Relaxed surfaces of RaThCu2S4 (C2/m)

Miller indices refer to the conventional cell with roughly a = 14.3 Å, b = 4.0 Å, c = 9.3 Å, beta = 133.0°. A slab's termination, or an adsorbate's site, needn't be the most stable one. Unless it was free, the lattice is the bulk crystal's, which may come from another functional.

A (001) slab (8 Cu, 4 Ra, 16 S and 4 Th atoms), relaxed in r2SCAN:
32
Lattice="7.4623 0 0 -2.1892 7.7816 0 0 0 29.4445" pbc="T T F"
Ra 2.174 6.895 8.445
S 1.774 0.429 9.682
S 0.649 4.451 9.694
S 5.38 1.508 10.072
S 4.288 5.428 10.116
Cu 3.388 0.993 11.253
Th 0.301 2.186 11.3
Cu 2.315 4.804 11.264
Cu 4.645 3.402 11.361
Th -0.829 6.067 11.446
Cu 3.603 7.331 11.445
S 2.689 2.851 12.56
S 1.622 6.761 12.576
S 6.227 3.804 13.017
S 7.35 0.021 13.064
Ra 4.696 1.324 14.715
Ra 3.565 5.199 14.73
S 2.034 2.719 16.428
S 0.911 6.502 16.38
S 5.572 3.672 16.885
S 4.449 7.543 16.868
Th 1.628 0.456 17.999
Cu 2.469 6.973 17.999
Cu 3.616 3.121 18.084
Th 0.497 4.337 18.144
Cu 5.946 1.719 18.181
Cu 4.873 5.53 18.191
S 3.973 1.095 19.329
S 2.881 5.015 19.373
S 0.15 2.072 19.751
S -0.976 6.094 19.763
Ra 3.898 7.409 21

A (001) slab (4 Cu, 2 Ra, 8 S and 2 Th atoms), relaxed in r2SCAN with the first 7 atoms held:
16
Lattice="4.0418 0 0 2.0209 7.1835 0 0 0 27.7277" pbc="T T F"
S 2.021 7.024 11.289
Ra 4.042 4.859 13.005
S 2.021 2.695 14.722
S 2.021 6.385 15.136
Cu 2.021 4.349 16.333
Th 4.042 1.69 16.387
Cu 4.042 6.214 16.44
S 4.042 1.8 8.06
S 4.042 5.444 8.483
Th 2.021 0.818 9.552
Cu 4.042 3.474 9.634
Cu 2.021 5.311 9.599
S 2.021 3.351 10.917
S 4.042 4.163 17.687
S 2.021 0.674 18.125
Ra 2.021 5.828 19.496

A (10-1) slab (6 Cu, 3 Ra, 12 S and 3 Th atoms), relaxed in r2SCAN:
24
Lattice="4.0418 0 0 0 10.4969 0 0 0 29.0158" pbc="T T F"
S 0 4.781 8.02
Cu 0 7.006 8.42
S 2.021 7.874 8.975
Th 2.021 5.032 9.811
Ra 0 10.121 10.061
S 2.021 2.24 10.42
Cu 0 2.971 11.55
S 0 5.272 11.805
S 2.021 9.646 12.602
Cu 2.021 1.483 12.666
S 0 2.181 13.788
Ra 2.021 4.757 14.508
Th 0 10.005 14.508
S 0 7.333 15.227
Cu 2.021 8.031 16.349
S 2.021 10.365 16.413
S 0 4.241 17.211
Cu 0 6.542 17.466
S 2.021 7.274 18.596
Ra 0 9.889 18.955
Th 2.021 4.482 19.205
S 2.021 1.64 20.041
Cu 0 2.508 20.596
S 0 4.733 20.996

A (11-2) slab (8 Cu, 4 Ra, 16 S and 4 Th atoms), relaxed in r2SCAN:
32
Lattice="7.4623 0 0 -0.8284 9.0836 0 0 0 26.3618" pbc="T T F"
S 2.26 1.442 8.496
Cu 2.147 8.385 8.517
S 0.67 6.738 8.714
Ra 3.313 4.484 8.87
Th 6.634 8.967 8.949
S 5.986 2.331 8.993
S 4.205 7.717 9.047
Cu 4.345 0.961 9.753
Cu 1.97 1.725 10.845
S 1.298 3.966 11.391
S 0.385 0.214 11.615
Th 6.345 2.605 11.719
Ra 2.228 7.129 11.72
S 4.834 4.96 11.853
S 3.941 1.228 12.074
Cu 3.251 3.462 12.623
Cu 0.927 4.331 13.739
S 0.237 6.565 14.288
S 6.806 2.833 14.509
Ra 1.95 0.665 14.641
Th 5.296 5.189 14.643
S 3.794 7.58 14.747
S 2.881 3.828 14.97
Cu 2.209 6.068 15.517
Cu -0.166 6.832 16.609
S 7.436 0.076 17.315
S 5.655 5.463 17.369
Th 4.178 7.91 17.413
Ra 0.866 3.309 17.492
S 3.508 1.055 17.648
Cu 1.204 8.492 17.845
S 1.919 6.352 17.866

A (100) slab (6 Cu, 3 Ra, 12 S and 3 Th atoms), relaxed in r2SCAN:
24
Lattice="4.0418 0 0 0 9.2684 0 0 0 31.7441" pbc="T T F"
S 0 7.996 8.393
Cu 2.021 7.811 9.212
S 2.021 2.415 10.203
Th 0 0.443 10.671
Ra 0 5.299 10.795
S 2.021 7.957 11.539
Cu 2.021 2.386 12.513
S 2.021 4.656 13.203
S 0 1.357 13.316
Cu 0 3.59 13.986
S 0 7.358 15.458
Ra 2.021 0.835 15.872
Th 2.021 5.469 15.872
S 0 3.58 16.286
Cu 0 7.349 17.759
S 0 0.314 18.428
S 2.021 6.283 18.541
Cu 2.021 8.553 19.232
S 2.021 2.982 20.205
Ra 0 5.64 20.949
Th 0 1.227 21.073
S 2.021 8.524 21.541
Cu 2.021 3.128 22.532
S 0 2.943 23.351
